Relaxed structures from a DFT study of the ligand transfer F* + SiHCl(CH3)2 → Cl* + SiHF(CH3)2, which hands Cl to a top La atom (originally bonded to 9 F) on LaF3(0001)

They can include metastable forms and reference structures, such as a clean host or a free molecule. Learned potentials proposed many of the starting structures, and made any amorphous part.

A slab (C2ClF81H7La27Si), relaxed in r2SCAN+rVV10 with the first 24 atoms held:
119
Lattice="12.3864 0 0 6.1932 10.727 0 0 0 27.5" pbc="T T F"
F 9.851 0.834 6.003
F 6.738 0.966 6.004
F 1.99 1.778 6.003
F 3.66 4.408 6.004
F 12.938 4.535 6
F 8.18 5.353 6.004
F 9.845 7.982 6
F 6.738 8.114 6.003
F 14.376 8.937 6
F 10.323 3.577 6.57
F 16.513 7.152 6.57
F 10.322 10.725 6.57
F 0 0 7.025
F 6.193 3.575 7.03
F 12.386 7.151 7.018
La 8.314 2.275 7.205
La 4.007 2.389 7.205
La 12.455 2.486 7.204
La 14.505 5.848 7.205
La 10.198 5.968 7.205
La 6.259 6.062 7.205
La 8.312 9.424 7.204
La 16.392 9.543 7.204
La 12.455 9.638 7.205
F 8.258 0.001 8.022
F 2.065 3.575 8.021
F 8.257 7.15 8.02
F 2.287 0.907 8.412
F 5.835 1.141 8.413
F 10.457 1.524 8.412
F 8.48 4.484 8.411
F 12.033 4.721 8.408
F 4.263 5.102 8.418
F 14.669 8.061 8.409
F 5.836 8.294 8.409
F 10.457 8.673 8.406
F 8.085 2.165 9.607
F 12.665 2.349 9.604
F 4.022 2.641 9.611
F 14.278 5.742 9.607
F 6.472 5.926 9.604
F 10.219 6.217 9.605
F 8.088 9.311 9.604
F 12.658 9.493 9.606
F 16.41 9.791 9.604
F 4.128 0.001 10.355
F 10.32 3.576 10.353
F 16.514 7.151 10.36
La 2.111 1.208 10.846
La 6.175 1.155 10.846
La 10.288 1.223 10.837
La 12.372 4.728 10.838
La 4.095 4.797 10.85
La 8.3 4.779 10.838
La 6.179 8.302 10.832
La 10.292 8.377 10.834
La 14.493 8.354 10.837
F 0.002 0.002 10.972
F 6.193 3.58 10.978
F 12.385 7.153 10.981
F 8.254 0.001 11.273
F 14.447 3.578 11.28
F 8.257 7.153 11.274
F 4.191 2.101 12.073
F 12.103 2.477 12.052
F 8.472 2.582 12.061
F 10.382 5.672 12.056
F 5.914 6.046 12.055
F 14.663 6.154 12.059
F 16.577 9.264 12.054
F 12.101 9.629 12.062
F 8.483 9.734 12.055
F 10.255 0.909 13.271
F 6.491 1.273 13.269
F 1.836 1.392 13.27
F 4.053 4.477 13.283
F 12.668 4.851 13.27
F 8.044 4.984 13.266
F 10.241 8.049 13.261
F 6.488 8.423 13.255
F 14.231 8.555 13.262
F 16.513 7.168 13.647
F 4.133 0.006 13.685
F 10.315 3.576 13.664
La 4.115 2.264 14.513
La 8.365 2.428 14.47
La 12.281 2.456 14.453
La 10.298 5.842 14.46
La 6.101 6.048 14.456
La 14.566 6.008 14.468
La 16.494 9.421 14.461
La 8.372 9.566 14.456
La 12.298 9.611 14.468
F 12.381 0.002 14.819
F 6.196 3.585 14.815
F 12.386 7.149 14.819
F 8.268 0.003 14.978
F 2.056 3.562 14.964
F 8.257 7.149 14.988
F 2.56 0.823 15.686
F 5.689 0.899 15.688
F 10.345 1.811 15.694
F 8.774 4.441 15.685
F 11.828 4.49 15.687
F 4.168 5.46 15.67
F 14.956 8.03 15.68
F 5.664 8.084 15.674
F 10.353 8.937 15.678
H 1.185 1.877 17.082
H 14.355 5.036 17.185
H 12.281 3.016 17.618
Cl 4.015 3.04 17.667
C 13.249 2.572 17.863
Si 14.538 3.887 18.105
H 13.133 1.981 18.774
C 14.63 4.519 19.843
H 15.407 5.277 19.943
H 13.675 4.971 20.123
H 2.457 3.711 20.544

A slab (C2ClF81H7La27Si), relaxed in r2SCAN+rVV10 with the first 24 atoms held:
119
Lattice="12.3864 0 0 6.1932 10.727 0 0 0 27.5" pbc="T T F"
F 9.851 0.834 6.003
F 6.738 0.966 6.004
F 1.99 1.778 6.003
F 3.66 4.408 6.004
F 12.938 4.535 6
F 8.18 5.353 6.004
F 9.845 7.982 6
F 6.738 8.114 6.003
F 14.376 8.937 6
F 10.323 3.577 6.57
F 16.513 7.152 6.57
F 10.322 10.725 6.57
F 0 0 7.025
F 6.193 3.575 7.03
F 12.386 7.151 7.018
La 8.314 2.275 7.205
La 4.007 2.389 7.205
La 12.455 2.486 7.204
La 14.505 5.848 7.205
La 10.198 5.968 7.205
La 6.259 6.062 7.205
La 8.312 9.424 7.204
La 16.392 9.543 7.204
La 12.455 9.638 7.205
F 8.257 0.001 8.015
F 2.066 3.576 8.014
F 8.258 7.15 8.014
F 2.278 0.901 8.415
F 5.831 1.147 8.417
F 10.467 1.522 8.413
F 8.477 4.478 8.416
F 12.03 4.728 8.408
F 4.27 5.101 8.419
F 14.664 8.054 8.407
F 5.836 8.304 8.411
F 10.465 8.671 8.407
F 8.099 2.147 9.607
F 12.673 2.375 9.607
F 4 2.639 9.611
F 14.287 5.73 9.606
F 6.481 5.945 9.603
F 10.204 6.215 9.607
F 8.106 9.291 9.606
F 12.664 9.506 9.605
F 16.385 9.786 9.603
F 4.125 0.004 10.367
F 10.32 3.572 10.365
F 4.131 7.149 10.37
La 2.108 1.215 10.847
La 6.179 1.152 10.847
La 10.282 1.218 10.839
La 12.374 4.721 10.834
La 4.093 4.792 10.849
La 8.299 4.781 10.842
La 6.189 8.299 10.834
La 10.285 8.376 10.832
La 14.495 8.356 10.831
F 0.002 0.002 10.912
F 6.193 3.578 10.921
F 12.384 7.152 10.95
F 14.448 3.581 11.291
F 8.26 7.15 11.288
F 14.445 10.723 11.28
F 4.219 2.117 12.074
F 12.103 2.441 12.062
F 8.449 2.599 12.063
F 10.399 5.671 12.059
F 5.917 6.016 12.053
F 14.65 6.166 12.058
F 16.608 9.272 12.055
F 12.092 9.609 12.057
F 8.448 9.75 12.062
F 10.181 0.902 13.264
F 6.51 1.244 13.271
F 1.875 1.456 13.268
F 4.026 4.48 13.289
F 12.687 4.815 13.263
F 8.061 5.002 13.283
F 10.204 8.047 13.259
F 6.516 8.366 13.26
F 14.252 8.591 13.252
F 16.511 7.169 13.644
F 4.118 0 13.677
F 10.325 3.565 13.668
La 4.092 2.259 14.517
La 8.376 2.409 14.477
La 12.308 2.469 14.467
La 10.3 5.836 14.457
La 14.565 5.997 14.458
La 6.099 6.06 14.453
La 16.472 9.426 14.461
La 8.373 9.552 14.466
La 12.297 9.608 14.456
F 18.573 10.722 14.724
F 6.19 3.593 14.804
F 12.384 7.145 14.769
F 14.448 3.586 15.023
F 8.258 7.133 15.035
F 14.45 10.724 15.025
F 2.522 0.833 15.681
F 5.664 0.862 15.665
F 10.373 1.777 15.683
F 8.818 4.416 15.702
F 11.847 4.5 15.683
F 4.149 5.461 15.681
F 14.935 8.018 15.672
F 5.65 8.096 15.677
F 10.358 8.924 15.679
H 7.122 2.542 17.149
H 7.435 5.359 17.244
H 5.659 5.621 17.391
Cl 4.312 2.869 17.674
C 6.544 5.177 17.852
Si 6.308 3.347 18.092
H 6.69 5.677 18.811
C 6.641 2.781 19.824
H 6.455 1.712 19.93
H 7.686 2.973 20.081
H 6.011 3.314 20.537

A slab (C2ClF81H7La27Si), relaxed in r2SCAN+rVV10 with the first 24 atoms held:
119
Lattice="12.3864 0 0 6.1932 10.727 0 0 0 27.5" pbc="T T F"
F 9.851 0.834 6.003
F 6.738 0.966 6.004
F 1.99 1.778 6.003
F 3.66 4.408 6.004
F 12.938 4.535 6
F 8.18 5.353 6.004
F 9.845 7.982 6
F 6.738 8.114 6.003
F 14.376 8.937 6
F 10.323 3.577 6.57
F 16.513 7.152 6.57
F 10.322 10.725 6.57
F 0 0 7.025
F 6.193 3.575 7.03
F 12.386 7.151 7.018
La 8.314 2.275 7.205
La 4.007 2.389 7.205
La 12.455 2.486 7.204
La 14.505 5.848 7.205
La 10.198 5.968 7.205
La 6.259 6.062 7.205
La 8.312 9.424 7.204
La 16.392 9.543 7.204
La 12.455 9.638 7.205
F 8.257 0.001 8.02
F 2.065 3.575 8.02
F 8.258 7.15 8.019
F 2.284 0.907 8.414
F 5.834 1.143 8.416
F 10.46 1.524 8.412
F 8.48 4.483 8.413
F 12.031 4.722 8.408
F 4.265 5.102 8.418
F 14.668 8.059 8.407
F 5.836 8.297 8.408
F 10.459 8.672 8.407
F 8.088 2.16 9.606
F 12.666 2.356 9.607
F 4.016 2.642 9.61
F 14.277 5.741 9.607
F 6.475 5.931 9.603
F 10.218 6.217 9.607
F 8.091 9.306 9.602
F 12.659 9.494 9.606
F 16.405 9.79 9.604
F 4.127 0.003 10.357
F 10.32 3.575 10.359
F 4.128 7.15 10.359
La 2.111 1.212 10.847
La 6.176 1.156 10.848
La 10.288 1.222 10.839
La 12.371 4.727 10.838
La 4.096 4.795 10.849
La 8.299 4.781 10.84
La 6.181 8.301 10.83
La 10.292 8.377 10.834
La 14.494 8.354 10.833
F 0.003 0.002 10.962
F 6.193 3.58 10.964
F 12.385 7.154 10.98
F 8.252 0 11.276
F 14.446 3.581 11.288
F 8.259 7.154 11.278
F 4.193 2.108 12.071
F 12.108 2.471 12.06
F 8.465 2.582 12.06
F 10.378 5.675 12.058
F 5.918 6.043 12.053
F 14.667 6.155 12.058
F 16.58 9.263 12.054
F 12.099 9.63 12.058
F 8.478 9.735 12.051
F 10.238 0.903 13.263
F 6.485 1.273 13.278
F 1.845 1.394 13.276
F 4.067 4.483 13.284
F 12.661 4.865 13.264
F 8.042 4.977 13.27
F 10.247 8.054 13.268
F 6.491 8.416 13.251
F 14.229 8.551 13.257
F 16.514 7.169 13.646
F 4.125 0.006 13.68
F 10.321 3.571 13.663
La 8.365 9.564 14.447
La 4.11 2.267 14.516
La 8.37 2.426 14.469
La 12.294 2.461 14.465
La 10.303 5.834 14.464
La 6.096 6.045 14.456
La 14.564 6.011 14.459
La 16.49 9.425 14.46
La 12.293 9.608 14.459
F 6.195 3.58 14.83
F 12.382 7.151 14.829
F 18.576 10.726 14.801
F 14.438 3.584 14.949
F 8.258 0 14.978
F 8.259 7.147 14.983
F 2.562 0.825 15.695
F 5.661 0.864 15.697
F 10.35 1.79 15.682
F 8.783 4.435 15.686
F 11.842 4.482 15.685
F 4.157 5.457 15.674
F 14.953 8.032 15.675
F 5.666 8.085 15.668
F 10.34 8.952 15.691
Cl 4.004 3.088 17.602
H 10.161 10.431 17.57
H 1.58 1.598 18.079
C 3.833 0.035 18.6
Si 2.931 1.645 18.687
H 4.818 0.131 19.063
H 9.472 9.993 19.143
C 2.826 2.313 20.416
H 2.342 3.29 20.434
H 3.819 2.414 20.858
H 2.243 1.634 21.043

A slab (ClF80La27), relaxed in r2SCAN+rVV10 with the first 24 atoms held:
108
Lattice="12.3864 0 0 6.1932 10.727 0 0 0 27.5" pbc="T T F"
F 9.851 0.834 6.003
F 6.738 0.966 6.004
F 1.99 1.778 6.003
F 3.66 4.408 6.004
F 12.938 4.535 6
F 8.18 5.353 6.004
F 9.845 7.982 6
F 6.738 8.114 6.003
F 14.376 8.937 6
F 10.323 3.577 6.57
F 16.513 7.152 6.57
F 10.322 10.725 6.57
F 0 0 7.025
F 6.193 3.575 7.03
F 12.386 7.151 7.018
La 8.314 2.275 7.205
La 4.007 2.389 7.205
La 12.455 2.486 7.204
La 14.505 5.848 7.205
La 10.198 5.968 7.205
La 6.259 6.062 7.205
La 8.312 9.424 7.204
La 16.392 9.543 7.204
La 12.455 9.638 7.205
F 2.066 3.577 8.033
F 8.257 7.151 8.033
F 14.449 10.725 8.03
F 2.289 0.92 8.415
F 5.84 1.127 8.409
F 10.449 1.529 8.409
F 8.497 4.487 8.414
F 12.037 4.704 8.404
F 4.25 5.105 8.397
F 14.67 8.072 8.407
F 5.838 8.286 8.399
F 10.451 8.679 8.405
F 8.074 2.178 9.606
F 12.646 2.313 9.615
F 4.062 2.646 9.606
F 14.254 5.775 9.607
F 6.454 5.882 9.587
F 10.271 6.225 9.599
F 8.062 9.347 9.602
F 12.645 9.465 9.627
F 16.444 9.801 9.609
F 4.12 0.003 10.331
F 4.132 7.154 10.315
F 10.328 3.574 10.354
La 6.17 1.153 10.837
La 10.303 1.23 10.845
La 12.367 4.732 10.84
La 4.12 4.806 10.814
La 8.296 4.769 10.841
La 6.177 8.304 10.819
La 14.501 8.337 10.839
La 10.308 8.381 10.834
La 2.099 1.195 10.861
F 6.197 3.567 11.018
F 12.394 7.162 11.059
F 6.192 10.72 11.062
F 8.265 7.155 11.219
F 2.076 3.583 11.253
F 14.446 10.718 11.264
F 10.312 5.66 12.048
F 5.947 6.101 12.018
F 4.14 2.051 12.067
F 12.16 2.507 12.088
F 8.513 2.563 12.056
F 14.74 6.121 12.063
F 16.542 9.209 12.064
F 8.532 9.695 12.061
F 12.054 9.714 12.102
F 10.26 0.884 13.248
F 4.334 4.451 13.2
F 12.583 5.083 13.218
F 6.49 8.407 13.233
F 1.813 1.254 13.309
F 6.43 1.398 13.273
F 8.005 4.89 13.277
F 10.312 8.051 13.275
F 14.154 8.482 13.27
F 10.382 3.551 13.686
F 16.491 7.144 13.682
F 4.067 0.048 13.815
La 6.078 6.012 14.433
La 4.218 2.358 14.461
La 8.406 2.436 14.467
La 12.34 2.384 14.517
La 10.364 5.817 14.458
La 14.498 6.056 14.47
La 16.472 9.411 14.468
La 8.325 9.511 14.45
La 12.242 9.616 14.506
F 2.098 3.634 14.59
F 6.144 10.643 14.763
F 8.266 7.105 14.899
F 14.422 10.723 14.905
F 6.261 3.593 14.97
F 12.364 7.196 14.971
F 12.003 4.474 15.64
F 4.091 5.283 15.612
F 5.688 0.924 15.697
F 10.353 1.728 15.679
F 8.895 4.422 15.695
F 5.674 8.033 15.652
F 14.965 8.047 15.706
F 10.28 8.938 15.698
Cl 2.276 1.112 16.308
